Relaxed structures from a DFT study of C2H2 adsorbed on Ir(111) precovered with 16.5 Si per nm²

They can include metastable forms and reference structures, such as a clean host or a free molecule. Learned potentials proposed many of the starting structures, and made any amorphous part.

A slab (Ir96Si17), relaxed in rev-vdW-DF2 with the first 64 atoms held:
113
Lattice="10.9144 0 0 -5.4572 9.4522 0 0 0 27.5" pbc="T T F"
Ir 1.364 0.788 6
Ir 4.093 0.788 6
Ir 6.822 0.788 6
Ir 9.55 0.788 6
Ir 0 3.151 6
Ir 2.729 3.151 6
Ir 5.457 3.151 6
Ir 8.186 3.151 6
Ir -1.364 5.514 6
Ir 1.364 5.514 6
Ir 4.093 5.514 6
Ir 6.822 5.514 6
Ir -2.729 7.877 6
Ir 0 7.877 6
Ir 2.729 7.877 6
Ir 5.457 7.877 6
Ir 0 0 8.228
Ir 2.729 0 8.228
Ir 5.457 0 8.228
Ir 8.186 0 8.228
Ir -1.364 2.363 8.228
Ir 1.364 2.363 8.228
Ir 4.093 2.363 8.228
Ir 6.822 2.363 8.228
Ir -2.729 4.726 8.228
Ir 0 4.726 8.228
Ir 2.729 4.726 8.228
Ir 5.457 4.726 8.228
Ir -4.093 7.089 8.228
Ir -1.364 7.089 8.228
Ir 1.364 7.089 8.228
Ir 4.093 7.089 8.228
Ir 0 1.575 10.456
Ir 2.729 1.575 10.456
Ir 5.457 1.575 10.456
Ir 8.186 1.575 10.456
Ir -1.364 3.938 10.456
Ir 1.364 3.938 10.456
Ir 4.093 3.938 10.456
Ir 6.822 3.938 10.456
Ir -2.729 6.301 10.456
Ir 0 6.301 10.456
Ir 2.729 6.301 10.456
Ir 5.457 6.301 10.456
Ir -4.093 8.665 10.456
Ir -1.364 8.665 10.456
Ir 1.364 8.665 10.456
Ir 4.093 8.665 10.456
Ir 1.364 0.788 12.684
Ir 4.093 0.788 12.684
Ir 6.822 0.788 12.684
Ir 9.55 0.788 12.684
Ir 0 3.151 12.684
Ir 2.729 3.151 12.684
Ir 5.457 3.151 12.684
Ir 8.186 3.151 12.684
Ir -1.364 5.514 12.684
Ir 1.364 5.514 12.684
Ir 4.093 5.514 12.684
Ir 6.822 5.514 12.684
Ir -2.729 7.877 12.684
Ir 0 7.877 12.684
Ir 2.729 7.877 12.684
Ir 5.457 7.877 12.684
Ir 0.001 0.001 14.9
Ir 5.466 0.001 14.917
Ir -1.371 2.372 14.904
Ir 1.356 2.363 14.877
Ir 4.094 2.353 14.904
Ir 6.81 2.352 14.9
Ir -2.724 4.716 14.891
Ir -0.018 4.712 14.891
Ir 2.738 4.732 14.917
Ir 5.458 4.73 14.914
Ir -4.09 7.086 14.912
Ir -1.355 7.088 14.87
Ir 1.382 7.09 14.919
Ir 4.095 7.081 14.922
Ir -2.729 9.451 14.881
Ir 2.719 9.45 14.896
Ir 2.744 1.598 17.126
Ir 8.195 1.57 17.131
Ir 1.389 3.943 17.121
Ir 6.827 3.953 17.115
Ir -2.679 6.312 17.102
Ir 0.034 6.3 17.093
Ir 4.097 8.646 17.112
Ir -1.325 8.675 17.116
Ir 0.012 1.57 17.15
Ir 4.116 3.941 17.161
Ir -1.315 3.93 17.324
Ir 2.753 6.306 17.312
Ir -4.055 8.67 17.26
Ir 1.41 8.651 17.302
Ir 5.464 1.596 17.41
Ir 5.529 6.304 17.37
Si 7.851 4.96 19.036
Si 3.716 0.602 19.15
Si 9.519 1.768 19.146
Si 6.956 2.544 19.141
Si 0.715 5.146 19.099
Si -0.375 7.539 19.116
Si -2.796 7.633 19.144
Si 5.394 8.127 19.123
Si 1.046 0.815 19.246
Si 2.148 2.916 19.172
Si 4.28 5.332 19.162
Si 3 8.931 19.291
Si 6.157 0.213 19.467
Si 4.534 2.969 19.487
Si 2.457 6.58 19.832
Si -1.158 3.981 19.941
Si 6.231 6.245 20.307

A slab (Ir96Si17), relaxed in rev-vdW-DF2 with the first 64 atoms held:
113
Lattice="10.9144 0 0 -5.4572 9.4522 0 0 0 27.5" pbc="T T F"
Ir 1.364 0.788 6
Ir 4.093 0.788 6
Ir 6.822 0.788 6
Ir 9.55 0.788 6
Ir 0 3.151 6
Ir 2.729 3.151 6
Ir 5.457 3.151 6
Ir 8.186 3.151 6
Ir -1.364 5.514 6
Ir 1.364 5.514 6
Ir 4.093 5.514 6
Ir 6.822 5.514 6
Ir -2.729 7.877 6
Ir 0 7.877 6
Ir 2.729 7.877 6
Ir 5.457 7.877 6
Ir 0 0 8.228
Ir 2.729 0 8.228
Ir 5.457 0 8.228
Ir 8.186 0 8.228
Ir -1.364 2.363 8.228
Ir 1.364 2.363 8.228
Ir 4.093 2.363 8.228
Ir 6.822 2.363 8.228
Ir -2.729 4.726 8.228
Ir 0 4.726 8.228
Ir 2.729 4.726 8.228
Ir 5.457 4.726 8.228
Ir -4.093 7.089 8.228
Ir -1.364 7.089 8.228
Ir 1.364 7.089 8.228
Ir 4.093 7.089 8.228
Ir 0 1.575 10.456
Ir 2.729 1.575 10.456
Ir 5.457 1.575 10.456
Ir 8.186 1.575 10.456
Ir -1.364 3.938 10.456
Ir 1.364 3.938 10.456
Ir 4.093 3.938 10.456
Ir 6.822 3.938 10.456
Ir -2.729 6.301 10.456
Ir 0 6.301 10.456
Ir 2.729 6.301 10.456
Ir 5.457 6.301 10.456
Ir -4.093 8.665 10.456
Ir -1.364 8.665 10.456
Ir 1.364 8.665 10.456
Ir 4.093 8.665 10.456
Ir 1.364 0.788 12.684
Ir 4.093 0.788 12.684
Ir 6.822 0.788 12.684
Ir 9.55 0.788 12.684
Ir 0 3.151 12.684
Ir 2.729 3.151 12.684
Ir 5.457 3.151 12.684
Ir 8.186 3.151 12.684
Ir -1.364 5.514 12.684
Ir 1.364 5.514 12.684
Ir 4.093 5.514 12.684
Ir 6.822 5.514 12.684
Ir -2.729 7.877 12.684
Ir 0 7.877 12.684
Ir 2.729 7.877 12.684
Ir 5.457 7.877 12.684
Ir 1.358 2.366 14.891
Ir 4.095 2.383 14.873
Ir 6.818 2.381 14.896
Ir 9.543 2.357 14.864
Ir -2.737 4.739 14.918
Ir 0.004 4.73 14.905
Ir 2.721 4.713 14.927
Ir 5.466 4.723 14.918
Ir -4.09 7.093 14.907
Ir -1.376 7.091 14.918
Ir 1.358 7.086 14.899
Ir 4.092 7.092 14.912
Ir -2.723 9.442 14.904
Ir 0.004 9.45 14.894
Ir 2.732 9.446 14.901
Ir 5.45 9.436 14.901
Ir 0.035 1.544 17.107
Ir 8.211 1.548 17.114
Ir 2.754 1.559 17.092
Ir 5.465 1.553 17.092
Ir -1.326 3.884 17.084
Ir 5.468 6.265 17.128
Ir 4.112 3.882 17.233
Ir -0.021 6.261 17.165
Ir 2.719 6.257 17.203
Ir -4.079 8.615 17.227
Ir -1.307 8.625 17.229
Ir 1.387 8.629 17.158
Ir 6.827 3.866 17.278
Ir 1.384 3.867 17.367
Ir -2.724 6.237 17.407
Ir 4.114 8.648 17.387
Si 4.079 0.947 19.081
Si 1.47 0.969 19.068
Si 6.793 1.337 19.111
Si -0.566 2.769 19.125
Si 1.266 5.623 19.098
Si 4.129 5.666 19.087
Si -2.355 4.495 19.166
Si 2.692 7.755 19.248
Si -2.682 8.138 19.212
Si 9.12 0.727 19.319
Si 6.518 6.223 19.339
Si 0.303 8.54 19.336
Si 5.514 8.45 19.398
Si -0.998 6.452 19.515
Si 4.031 3.327 19.611
Si 6.463 3.644 19.744
Si 1.601 3.413 19.869

A slab (Ir96Si17), relaxed in rev-vdW-DF2 with the first 64 atoms held:
113
Lattice="10.9144 0 0 -5.4572 9.4522 0 0 0 27.5" pbc="T T F"
Ir 1.364 0.788 6
Ir 4.093 0.788 6
Ir 6.822 0.788 6
Ir 9.55 0.788 6
Ir 0 3.151 6
Ir 2.729 3.151 6
Ir 5.457 3.151 6
Ir 8.186 3.151 6
Ir -1.364 5.514 6
Ir 1.364 5.514 6
Ir 4.093 5.514 6
Ir 6.822 5.514 6
Ir -2.729 7.877 6
Ir 0 7.877 6
Ir 2.729 7.877 6
Ir 5.457 7.877 6
Ir 0 0 8.228
Ir 2.729 0 8.228
Ir 5.457 0 8.228
Ir 8.186 0 8.228
Ir -1.364 2.363 8.228
Ir 1.364 2.363 8.228
Ir 4.093 2.363 8.228
Ir 6.822 2.363 8.228
Ir -2.729 4.726 8.228
Ir 0 4.726 8.228
Ir 2.729 4.726 8.228
Ir 5.457 4.726 8.228
Ir -4.093 7.089 8.228
Ir -1.364 7.089 8.228
Ir 1.364 7.089 8.228
Ir 4.093 7.089 8.228
Ir 0 1.575 10.456
Ir 2.729 1.575 10.456
Ir 5.457 1.575 10.456
Ir 8.186 1.575 10.456
Ir -1.364 3.938 10.456
Ir 1.364 3.938 10.456
Ir 4.093 3.938 10.456
Ir 6.822 3.938 10.456
Ir -2.729 6.301 10.456
Ir 0 6.301 10.456
Ir 2.729 6.301 10.456
Ir 5.457 6.301 10.456
Ir -4.093 8.665 10.456
Ir -1.364 8.665 10.456
Ir 1.364 8.665 10.456
Ir 4.093 8.665 10.456
Ir 1.364 0.788 12.684
Ir 4.093 0.788 12.684
Ir 6.822 0.788 12.684
Ir 9.55 0.788 12.684
Ir 0 3.151 12.684
Ir 2.729 3.151 12.684
Ir 5.457 3.151 12.684
Ir 8.186 3.151 12.684
Ir -1.364 5.514 12.684
Ir 1.364 5.514 12.684
Ir 4.093 5.514 12.684
Ir 6.822 5.514 12.684
Ir -2.729 7.877 12.684
Ir 0 7.877 12.684
Ir 2.729 7.877 12.684
Ir 5.457 7.877 12.684
Ir 0.003 0.007 14.901
Ir 2.728 0.001 14.892
Ir 5.457 0.004 14.902
Ir 8.189 0.018 14.897
Ir 1.355 2.347 14.876
Ir 4.102 2.35 14.876
Ir 6.827 2.346 14.927
Ir 9.542 2.345 14.925
Ir -2.727 4.725 14.873
Ir -0.001 4.728 14.894
Ir 2.733 4.741 14.894
Ir 5.464 4.727 14.896
Ir -4.083 7.092 14.894
Ir -1.374 7.089 14.896
Ir 1.365 7.084 14.918
Ir 4.092 7.084 14.923
Ir 2.741 1.621 17.109
Ir -1.348 3.925 17.117
Ir 1.39 3.921 17.088
Ir 4.093 3.917 17.101
Ir 6.827 3.926 17.118
Ir 1.393 8.639 17.111
Ir 4.085 8.646 17.108
Ir -2.715 6.275 17.206
Ir 0.027 6.271 17.212
Ir 5.458 6.27 17.191
Ir -4.095 8.661 17.223
Ir -1.342 8.658 17.205
Ir 0.015 1.566 17.325
Ir 5.466 1.562 17.325
Ir 8.199 1.56 17.424
Ir 2.742 6.277 17.468
Si 2.746 0.146 18.96
Si 8.2 4.646 19.047
Si 1.041 5.225 19.079
Si 4.435 5.247 19.07
Si -1.241 7.081 19.069
Si 6.725 7.07 19.061
Si 2.741 8.436 19.075
Si 0.179 9.274 19.109
Si 5.298 9.282 19.115
Si -1.146 2.666 19.208
Si 1.247 2.673 19.186
Si 4.252 2.675 19.194
Si 6.643 2.658 19.203
Si 8.208 1.172 20.12
Si 2.735 6.371 20.267
Si 2.746 1.672 20.821
Si -2.719 6.341 20.846

A slab (Ir96Si17), relaxed in rev-vdW-DF2 with the first 64 atoms held:
113
Lattice="10.9144 0 0 -5.4572 9.4522 0 0 0 27.5" pbc="T T F"
Ir 1.364 0.788 6
Ir 4.093 0.788 6
Ir 6.822 0.788 6
Ir 9.55 0.788 6
Ir 0 3.151 6
Ir 2.729 3.151 6
Ir 5.457 3.151 6
Ir 8.186 3.151 6
Ir -1.364 5.514 6
Ir 1.364 5.514 6
Ir 4.093 5.514 6
Ir 6.822 5.514 6
Ir -2.729 7.877 6
Ir 0 7.877 6
Ir 2.729 7.877 6
Ir 5.457 7.877 6
Ir 0 0 8.228
Ir 2.729 0 8.228
Ir 5.457 0 8.228
Ir 8.186 0 8.228
Ir -1.364 2.363 8.228
Ir 1.364 2.363 8.228
Ir 4.093 2.363 8.228
Ir 6.822 2.363 8.228
Ir -2.729 4.726 8.228
Ir 0 4.726 8.228
Ir 2.729 4.726 8.228
Ir 5.457 4.726 8.228
Ir -4.093 7.089 8.228
Ir -1.364 7.089 8.228
Ir 1.364 7.089 8.228
Ir 4.093 7.089 8.228
Ir 0 1.575 10.456
Ir 2.729 1.575 10.456
Ir 5.457 1.575 10.456
Ir 8.186 1.575 10.456
Ir -1.364 3.938 10.456
Ir 1.364 3.938 10.456
Ir 4.093 3.938 10.456
Ir 6.822 3.938 10.456
Ir -2.729 6.301 10.456
Ir 0 6.301 10.456
Ir 2.729 6.301 10.456
Ir 5.457 6.301 10.456
Ir -4.093 8.665 10.456
Ir -1.364 8.665 10.456
Ir 1.364 8.665 10.456
Ir 4.093 8.665 10.456
Ir 1.364 0.788 12.684
Ir 4.093 0.788 12.684
Ir 6.822 0.788 12.684
Ir 9.55 0.788 12.684
Ir 0 3.151 12.684
Ir 2.729 3.151 12.684
Ir 5.457 3.151 12.684
Ir 8.186 3.151 12.684
Ir -1.364 5.514 12.684
Ir 1.364 5.514 12.684
Ir 4.093 5.514 12.684
Ir 6.822 5.514 12.684
Ir -2.729 7.877 12.684
Ir 0 7.877 12.684
Ir 2.729 7.877 12.684
Ir 5.457 7.877 12.684
Ir 5.455 0.001 14.913
Ir 8.187 0 14.914
Ir 1.363 2.363 14.895
Ir 4.092 2.363 14.898
Ir 6.819 2.364 14.913
Ir 9.546 2.362 14.898
Ir -0.002 4.727 14.895
Ir 2.727 4.727 14.895
Ir 5.458 4.727 14.897
Ir 8.184 4.726 14.898
Ir -4.094 7.09 14.905
Ir -1.365 7.091 14.898
Ir 1.363 7.093 14.898
Ir 4.093 7.092 14.9
Ir -2.729 9.45 14.897
Ir 5.454 9.451 14.9
Ir 0.008 1.576 17.181
Ir 2.74 1.574 17.188
Ir 5.466 1.571 17.235
Ir 8.196 1.57 17.227
Ir -1.35 3.93 17.192
Ir 1.375 3.933 17.203
Ir 4.099 3.931 17.187
Ir 6.833 3.925 17.207
Ir -2.708 6.29 17.218
Ir 0.016 6.295 17.191
Ir 2.732 6.296 17.18
Ir 5.456 6.287 17.215
Ir -4.082 8.674 17.215
Ir -1.347 8.661 17.208
Ir 1.375 8.66 17.227
Ir 4.097 8.663 17.225
Si 6.827 5.48 19.1
Si -2.703 7.886 19.099
Si 5.452 7.877 19.099
Si 1.362 0.841 19.151
Si 4.088 0.807 19.189
Si 6.825 0.788 19.205
Si 9.564 0.812 19.19
Si 2.734 3.146 19.175
Si 5.43 3.146 19.189
Si 8.212 3.144 19.188
Si 0.007 3.156 19.176
Si -1.32 5.492 19.158
Si 1.364 5.501 19.175
Si 4.044 5.492 19.15
Si 0.018 7.859 19.188
Si 2.711 7.851 19.19
Si -4.084 7.083 20.945

A slab (C2H2Ir96Si17), relaxed in rev-vdW-DF2 with the first 64 atoms held:
117
Lattice="10.9144 0 0 -5.4572 9.4522 0 0 0 27.5" pbc="T T F"
Ir 1.364 0.788 6
Ir 4.093 0.788 6
Ir 6.822 0.788 6
Ir 9.55 0.788 6
Ir 0 3.151 6
Ir 2.729 3.151 6
Ir 5.457 3.151 6
Ir 8.186 3.151 6
Ir -1.364 5.514 6
Ir 1.364 5.514 6
Ir 4.093 5.514 6
Ir 6.822 5.514 6
Ir -2.729 7.877 6
Ir 0 7.877 6
Ir 2.729 7.877 6
Ir 5.457 7.877 6
Ir 0 0 8.228
Ir 2.729 0 8.228
Ir 5.457 0 8.228
Ir 8.186 0 8.228
Ir -1.364 2.363 8.228
Ir 1.364 2.363 8.228
Ir 4.093 2.363 8.228
Ir 6.822 2.363 8.228
Ir -2.729 4.726 8.228
Ir 0 4.726 8.228
Ir 2.729 4.726 8.228
Ir 5.457 4.726 8.228
Ir -4.093 7.089 8.228
Ir -1.364 7.089 8.228
Ir 1.364 7.089 8.228
Ir 4.093 7.089 8.228
Ir 0 1.575 10.456
Ir 2.729 1.575 10.456
Ir 5.457 1.575 10.456
Ir 8.186 1.575 10.456
Ir -1.364 3.938 10.456
Ir 1.364 3.938 10.456
Ir 4.093 3.938 10.456
Ir 6.822 3.938 10.456
Ir -2.729 6.301 10.456
Ir 0 6.301 10.456
Ir 2.729 6.301 10.456
Ir 5.457 6.301 10.456
Ir -4.093 8.665 10.456
Ir -1.364 8.665 10.456
Ir 1.364 8.665 10.456
Ir 4.093 8.665 10.456
Ir 1.364 0.788 12.684
Ir 4.093 0.788 12.684
Ir 6.822 0.788 12.684
Ir 9.55 0.788 12.684
Ir 0 3.151 12.684
Ir 2.729 3.151 12.684
Ir 5.457 3.151 12.684
Ir 8.186 3.151 12.684
Ir -1.364 5.514 12.684
Ir 1.364 5.514 12.684
Ir 4.093 5.514 12.684
Ir 6.822 5.514 12.684
Ir -2.729 7.877 12.684
Ir 0 7.877 12.684
Ir 2.729 7.877 12.684
Ir 5.457 7.877 12.684
Ir 0.003 0.003 14.915
Ir 8.182 0.01 14.92
Ir 1.35 2.344 14.894
Ir 6.814 2.347 14.89
Ir -1.36 2.365 14.916
Ir 4.087 2.356 14.894
Ir -2.718 4.72 14.895
Ir -0.013 4.718 14.882
Ir 2.724 4.732 14.892
Ir 5.465 4.72 14.876
Ir -4.084 7.091 14.928
Ir -1.369 7.083 14.884
Ir 1.375 7.09 14.925
Ir 4.091 7.091 14.906
Ir -2.744 9.435 14.897
Ir 0.006 9.45 14.908
Ir 2.769 1.576 17.123
Ir 1.387 3.935 17.114
Ir 4.101 3.969 17.106
Ir 6.83 3.968 17.095
Ir 0.033 6.292 17.145
Ir -1.328 8.647 17.119
Ir 8.224 1.584 17.184
Ir -1.336 3.931 17.171
Ir -2.694 6.285 17.217
Ir 2.733 6.275 17.216
Ir 5.448 6.297 17.163
Ir 4.092 8.658 17.155
Ir 0.029 1.566 17.252
Ir 5.456 1.591 17.294
Ir 1.399 8.657 17.284
Ir -4.057 8.665 17.45
Si 6.874 2.431 19.025
Si 1.864 2.696 19.127
Si 0.652 5.052 19.123
Si 5.311 7.748 19.13
Si 5.689 0.071 19.209
Si 3.163 0.248 19.173
Si 4.276 2.722 19.206
Si 7.656 4.873 19.158
Si 4.747 5.156 19.199
Si -0.67 7.326 19.191
Si 2.81 8.31 19.193
Si 9.406 1.506 19.272
Si -3.046 7.358 19.356
Si 0.717 0.633 19.494
Si -1.264 3.812 19.699
Si 2.659 6.08 19.782
C 8.275 0.365 20.372
C 6.913 1.032 20.373
Si 6.32 6.185 20.87
H 8.69 0.152 21.368
H 6.514 1.308 21.358

A slab (C2H2Ir96Si17), relaxed in rev-vdW-DF2 with the first 64 atoms held:
117
Lattice="10.9144 0 0 -5.4572 9.4522 0 0 0 27.5" pbc="T T F"
Ir 1.364 0.788 6
Ir 4.093 0.788 6
Ir 6.822 0.788 6
Ir 9.55 0.788 6
Ir 0 3.151 6
Ir 2.729 3.151 6
Ir 5.457 3.151 6
Ir 8.186 3.151 6
Ir -1.364 5.514 6
Ir 1.364 5.514 6
Ir 4.093 5.514 6
Ir 6.822 5.514 6
Ir -2.729 7.877 6
Ir 0 7.877 6
Ir 2.729 7.877 6
Ir 5.457 7.877 6
Ir 0 0 8.228
Ir 2.729 0 8.228
Ir 5.457 0 8.228
Ir 8.186 0 8.228
Ir -1.364 2.363 8.228
Ir 1.364 2.363 8.228
Ir 4.093 2.363 8.228
Ir 6.822 2.363 8.228
Ir -2.729 4.726 8.228
Ir 0 4.726 8.228
Ir 2.729 4.726 8.228
Ir 5.457 4.726 8.228
Ir -4.093 7.089 8.228
Ir -1.364 7.089 8.228
Ir 1.364 7.089 8.228
Ir 4.093 7.089 8.228
Ir 0 1.575 10.456
Ir 2.729 1.575 10.456
Ir 5.457 1.575 10.456
Ir 8.186 1.575 10.456
Ir -1.364 3.938 10.456
Ir 1.364 3.938 10.456
Ir 4.093 3.938 10.456
Ir 6.822 3.938 10.456
Ir -2.729 6.301 10.456
Ir 0 6.301 10.456
Ir 2.729 6.301 10.456
Ir 5.457 6.301 10.456
Ir -4.093 8.665 10.456
Ir -1.364 8.665 10.456
Ir 1.364 8.665 10.456
Ir 4.093 8.665 10.456
Ir 1.364 0.788 12.684
Ir 4.093 0.788 12.684
Ir 6.822 0.788 12.684
Ir 9.55 0.788 12.684
Ir 0 3.151 12.684
Ir 2.729 3.151 12.684
Ir 5.457 3.151 12.684
Ir 8.186 3.151 12.684
Ir -1.364 5.514 12.684
Ir 1.364 5.514 12.684
Ir 4.093 5.514 12.684
Ir 6.822 5.514 12.684
Ir -2.729 7.877 12.684
Ir 0 7.877 12.684
Ir 2.729 7.877 12.684
Ir 5.457 7.877 12.684
Ir 0.003 0.002 14.934
Ir 5.462 0.004 14.911
Ir 8.191 0.003 14.911
Ir -1.361 2.366 14.914
Ir 1.353 2.351 14.887
Ir 4.099 2.363 14.902
Ir 6.81 2.352 14.903
Ir -2.72 4.715 14.901
Ir -0.016 4.713 14.886
Ir 2.733 4.724 14.916
Ir 5.456 4.713 14.903
Ir -4.088 7.088 14.908
Ir -1.369 7.089 14.873
Ir 1.374 7.095 14.916
Ir 4.093 7.089 14.894
Ir -2.743 9.445 14.886
Ir 2.765 1.596 17.081
Ir 8.206 1.571 17.136
Ir 1.378 3.946 17.127
Ir 6.83 3.949 17.132
Ir -2.694 6.303 17.131
Ir 0.023 6.311 17.13
Ir 5.45 6.283 17.124
Ir -1.328 8.675 17.102
Ir -1.329 3.953 17.216
Ir 2.739 6.304 17.159
Ir 4.104 8.634 17.198
Ir 1.411 8.654 17.236
Ir 0.02 1.568 17.27
Ir 4.107 3.956 17.252
Ir 5.479 1.57 17.412
Ir -4.042 8.657 17.385
Si 3.619 0.544 19.148
Si 9.473 1.917 19.147
Si 6.977 2.467 19.137
Si 2.189 2.911 19.125
Si 7.768 4.949 19.099
Si 0.814 5.199 19.112
Si -0.565 7.49 19.147
Si 5.446 7.81 19.132
Si -2.93 7.48 19.249
Si 1.116 0.775 19.273
Si 4.823 5.336 19.274
Si 2.878 8.694 19.271
Si 6.067 0.104 19.417
Si 4.575 2.917 19.459
Si 2.758 6.371 19.683
Si -1.124 4.093 19.85
C 9.407 0.445 20.35
C 5.334 9.274 20.406
Si 6.543 6.175 20.826
H 8.972 0.694 21.328
H 5.691 9.013 21.412

A slab (C2H2Ir96Si17), relaxed in rev-vdW-DF2 with the first 64 atoms held:
117
Lattice="10.9144 0 0 -5.4572 9.4522 0 0 0 27.5" pbc="T T F"
Ir 1.364 0.788 6
Ir 4.093 0.788 6
Ir 6.822 0.788 6
Ir 9.55 0.788 6
Ir 0 3.151 6
Ir 2.729 3.151 6
Ir 5.457 3.151 6
Ir 8.186 3.151 6
Ir -1.364 5.514 6
Ir 1.364 5.514 6
Ir 4.093 5.514 6
Ir 6.822 5.514 6
Ir -2.729 7.877 6
Ir 0 7.877 6
Ir 2.729 7.877 6
Ir 5.457 7.877 6
Ir 0 0 8.228
Ir 2.729 0 8.228
Ir 5.457 0 8.228
Ir 8.186 0 8.228
Ir -1.364 2.363 8.228
Ir 1.364 2.363 8.228
Ir 4.093 2.363 8.228
Ir 6.822 2.363 8.228
Ir -2.729 4.726 8.228
Ir 0 4.726 8.228
Ir 2.729 4.726 8.228
Ir 5.457 4.726 8.228
Ir -4.093 7.089 8.228
Ir -1.364 7.089 8.228
Ir 1.364 7.089 8.228
Ir 4.093 7.089 8.228
Ir 0 1.575 10.456
Ir 2.729 1.575 10.456
Ir 5.457 1.575 10.456
Ir 8.186 1.575 10.456
Ir -1.364 3.938 10.456
Ir 1.364 3.938 10.456
Ir 4.093 3.938 10.456
Ir 6.822 3.938 10.456
Ir -2.729 6.301 10.456
Ir 0 6.301 10.456
Ir 2.729 6.301 10.456
Ir 5.457 6.301 10.456
Ir -4.093 8.665 10.456
Ir -1.364 8.665 10.456
Ir 1.364 8.665 10.456
Ir 4.093 8.665 10.456
Ir 1.364 0.788 12.684
Ir 4.093 0.788 12.684
Ir 6.822 0.788 12.684
Ir 9.55 0.788 12.684
Ir 0 3.151 12.684
Ir 2.729 3.151 12.684
Ir 5.457 3.151 12.684
Ir 8.186 3.151 12.684
Ir -1.364 5.514 12.684
Ir 1.364 5.514 12.684
Ir 4.093 5.514 12.684
Ir 6.822 5.514 12.684
Ir -2.729 7.877 12.684
Ir 0 7.877 12.684
Ir 2.729 7.877 12.684
Ir 5.457 7.877 12.684
Ir 0.01 0.008 14.922
Ir 8.189 0.011 14.881
Ir 1.349 2.348 14.896
Ir -1.347 2.373 14.917
Ir 4.081 2.354 14.886
Ir 6.814 2.36 14.862
Ir -2.717 4.722 14.902
Ir -0.015 4.72 14.884
Ir 2.723 4.732 14.891
Ir 5.456 4.726 14.877
Ir -4.08 7.091 14.916
Ir -1.369 7.093 14.906
Ir 1.368 7.094 14.925
Ir 4.09 7.089 14.896
Ir -2.746 9.439 14.935
Ir -0.007 9.447 14.902
Ir 8.207 1.595 17.084
Ir 6.814 3.945 17.093
Ir 1.368 3.955 17.077
Ir 4.088 3.984 17.139
Ir 5.45 6.304 17.14
Ir 4.113 8.65 17.118
Ir 2.755 1.582 17.167
Ir 5.454 1.623 17.163
Ir -2.738 6.284 17.183
Ir 0.022 6.299 17.155
Ir 1.423 8.68 17.182
Ir -1.368 3.941 17.284
Ir 2.707 6.309 17.308
Ir -1.302 8.645 17.277
Ir -0.001 1.571 17.372
Ir -4.053 8.655 17.494
Si 5.618 0.081 19.069
Si 6.794 2.363 19.062
Si 1.627 2.626 19.081
Si 0.419 4.861 19.103
Si 7.508 4.86 19.126
Si 4.444 5.257 19.15
Si 5.232 7.756 19.132
Si 3.039 0.246 19.239
Si 4.149 2.593 19.155
Si -0.776 7.122 19.232
Si 2.805 8.826 19.156
Si 9.256 1.548 19.262
Si -3.106 7.293 19.396
Si 0.583 0.544 19.611
Si 2.312 6.071 19.699
Si -1.481 3.803 19.909
C 0.409 8.137 20.389
C 1.893 7.764 20.483
Si 6.113 6.083 20.816
H -0.062 8.324 21.365
H 2.299 7.886 21.498

A slab (Ir96Si17), relaxed in rev-vdW-DF2 with the first 64 atoms held:
113
Lattice="10.9144 0 0 -5.4572 9.4522 0 0 0 27.5" pbc="T T F"
Ir 1.364 0.788 6
Ir 4.093 0.788 6
Ir 6.822 0.788 6
Ir 9.55 0.788 6
Ir 0 3.151 6
Ir 2.729 3.151 6
Ir 5.457 3.151 6
Ir 8.186 3.151 6
Ir -1.364 5.514 6
Ir 1.364 5.514 6
Ir 4.093 5.514 6
Ir 6.822 5.514 6
Ir -2.729 7.877 6
Ir 0 7.877 6
Ir 2.729 7.877 6
Ir 5.457 7.877 6
Ir 0 0 8.228
Ir 2.729 0 8.228
Ir 5.457 0 8.228
Ir 8.186 0 8.228
Ir -1.364 2.363 8.228
Ir 1.364 2.363 8.228
Ir 4.093 2.363 8.228
Ir 6.822 2.363 8.228
Ir -2.729 4.726 8.228
Ir 0 4.726 8.228
Ir 2.729 4.726 8.228
Ir 5.457 4.726 8.228
Ir -4.093 7.089 8.228
Ir -1.364 7.089 8.228
Ir 1.364 7.089 8.228
Ir 4.093 7.089 8.228
Ir 0 1.575 10.456
Ir 2.729 1.575 10.456
Ir 5.457 1.575 10.456
Ir 8.186 1.575 10.456
Ir -1.364 3.938 10.456
Ir 1.364 3.938 10.456
Ir 4.093 3.938 10.456
Ir 6.822 3.938 10.456
Ir -2.729 6.301 10.456
Ir 0 6.301 10.456
Ir 2.729 6.301 10.456
Ir 5.457 6.301 10.456
Ir -4.093 8.665 10.456
Ir -1.364 8.665 10.456
Ir 1.364 8.665 10.456
Ir 4.093 8.665 10.456
Ir 1.364 0.788 12.684
Ir 4.093 0.788 12.684
Ir 6.822 0.788 12.684
Ir 9.55 0.788 12.684
Ir 0 3.151 12.684
Ir 2.729 3.151 12.684
Ir 5.457 3.151 12.684
Ir 8.186 3.151 12.684
Ir -1.364 5.514 12.684
Ir 1.364 5.514 12.684
Ir 4.093 5.514 12.684
Ir 6.822 5.514 12.684
Ir -2.729 7.877 12.684
Ir 0 7.877 12.684
Ir 2.729 7.877 12.684
Ir 5.457 7.877 12.684
Ir 0.01 0.006 14.927
Ir 8.188 0.008 14.893
Ir 1.352 2.347 14.897
Ir -1.354 2.364 14.918
Ir 4.09 2.354 14.901
Ir 6.812 2.355 14.89
Ir -2.721 4.722 14.902
Ir -0.014 4.716 14.879
Ir 2.728 4.731 14.902
Ir 5.462 4.721 14.887
Ir -4.079 7.09 14.926
Ir -1.376 7.087 14.891
Ir 1.373 7.083 14.905
Ir 4.094 7.091 14.903
Ir -2.744 9.44 14.914
Ir -0.002 9.451 14.905
Ir 2.746 1.592 17.146
Ir 8.204 1.579 17.128
Ir 6.819 3.95 17.104
Ir 1.368 3.96 17.095
Ir 4.097 3.97 17.143
Ir 0.02 6.294 17.124
Ir 5.444 6.299 17.134
Ir 4.087 8.661 17.14
Ir -1.355 3.929 17.194
Ir -2.705 6.28 17.226
Ir 1.401 8.649 17.152
Ir -1.329 8.664 17.154
Ir 5.462 1.582 17.307
Ir 2.714 6.3 17.274
Ir -0.004 1.581 17.357
Ir -4.063 8.662 17.439
Si 6.838 2.401 19.106
Si 1.671 2.665 19.098
Si 0.65 5.086 19.131
Si 5.264 7.745 19.112
Si 3.07 0.235 19.182
Si 4.164 2.623 19.197
Si 7.602 4.841 19.158
Si 4.578 5.223 19.168
Si -0.768 7.273 19.173
Si 2.732 8.653 19.215
Si 0.285 9.443 19.206
Si 9.245 1.461 19.316
Si -3.127 7.328 19.366
Si 0.597 0.559 19.556
Si -1.278 3.81 19.693
Si 2.571 6.31 19.774
Si 6.223 6.11 20.84
